Relaxed structures: P63/mmc Mg(0001) on P63/mmc CuScO2(10-10)

4 cells of Mg(0001) on 1 of CuScO2(10-10), with [11-20] along [1-210]; the film is strained by +4.5% and +2.2% in the plane and −1.5% along its normal. The learned potential PET-MAD placed the film on the substrate, for up to three pairs of terminations. DFT then relaxed up to 6 Å on each side of the interface, with the rest of the substrate held and the rest of the film rigid, and the same atoms of each slab alone.

The interface (Cu14Mg20O28Sc14), relaxed in r2SCAN+rVV10:
76
Lattice="3.2121 0 0 0 11.3781 0 0 0 44.8" pbc="T T F"
O 1.606 1.024 7.233
O 1.598 4.655 7.242
Cu 1.605 2.839 7.274
Sc 3.211 0.205 8.107
Sc 3.204 5.48 8.109
O 1.606 6.707 8.962
O 1.609 10.358 8.964
Cu 1.608 8.532 9.104
O 0.001 1.018 9.968
Cu 3.212 2.844 9.972
O 3.21 4.671 9.971
Sc 1.604 5.744 10.842
Sc 1.607 11.324 10.841
Cu 0 8.534 11.747
O 3.211 6.718 11.777
O 0.001 10.351 11.777
O 1.606 1.02 12.679
Cu 1.606 2.845 12.679
O 1.606 4.669 12.679
Sc 0 0 13.607
Sc 0 5.689 13.607
O 1.606 6.709 14.534
Cu 1.606 8.534 14.534
O 1.606 10.358 14.534
O 0 1.02 15.461
Cu 0 2.845 15.461
O 0 4.669 15.461
Sc 1.606 0 16.389
Sc 1.606 5.689 16.389
O 0 6.709 17.316
Cu 0 8.534 17.316
O 0 10.358 17.316
O 1.606 1.02 18.243
Cu 1.606 2.845 18.243
O 1.606 4.669 18.243
Sc 0 0 19.17
Sc 0 5.689 19.17
O 1.606 6.709 20.098
Cu 1.606 8.534 20.098
O 1.606 10.358 20.098
O 0 0.993 21.045
Cu 0 2.817 21.019
O 0 4.64 20.988
Sc 1.606 5.645 21.925
Sc 1.606 11.352 21.95
O 0 6.66 22.858
O 0 10.319 22.896
Cu 0 8.489 22.953
O 1.606 4.588 23.724
O 1.607 0.939 23.831
Cu 1.606 2.769 23.795
Sc 0 5.601 24.674
Sc 0.001 11.32 24.727
Cu 1.606 8.494 25.328
O 1.606 6.649 25.46
O 1.607 10.324 25.758
Mg 3.21 9.656 27.411
Mg 1.605 1.066 27.529
Mg 0 3.705 27.471
Mg 1.606 6.511 27.469
Mg 1.605 8.503 29.898
Mg 1.606 2.841 30.017
Mg 3.212 5.644 29.969
Mg 3.212 11.346 29.969
Mg 1.605 0.951 32.481
Mg 3.211 3.795 32.481
Mg 1.605 6.64 32.481
Mg 3.211 9.484 32.481
Mg 1.605 2.823 35.055
Mg 3.212 5.668 35.055
Mg 1.605 8.512 35.055
Mg 3.212 11.357 35.055
Mg 1.607 0.949 37.631
Mg 0.001 3.794 37.631
Mg 1.607 6.638 37.631
Mg 0.001 9.483 37.631

The strained slab of P63/mmc Mg(0001) alone (Mg20), relaxed in r2SCAN+rVV10:
20
Lattice="3.2121 0 0 0 11.3781 0 0 0 24" pbc="T T F"
Mg 1.596 0.8 6.872
Mg 3.205 3.643 6.868
Mg 1.598 6.488 6.87
Mg 3.205 9.333 6.87
Mg 1.601 2.669 9.436
Mg 3.204 5.509 9.434
Mg 1.599 8.356 9.435
Mg 3.207 11.203 9.435
Mg 1.603 0.803 11.983
Mg 3.209 3.647 11.983
Mg 1.603 6.492 11.983
Mg 3.209 9.336 11.983
Mg 1.603 2.675 14.556
Mg 3.21 5.52 14.556
Mg 1.603 8.364 14.556
Mg 3.21 11.209 14.556
Mg 1.605 0.801 17.132
Mg 3.211 3.646 17.132
Mg 1.605 6.49 17.132
Mg 3.211 9.335 17.132
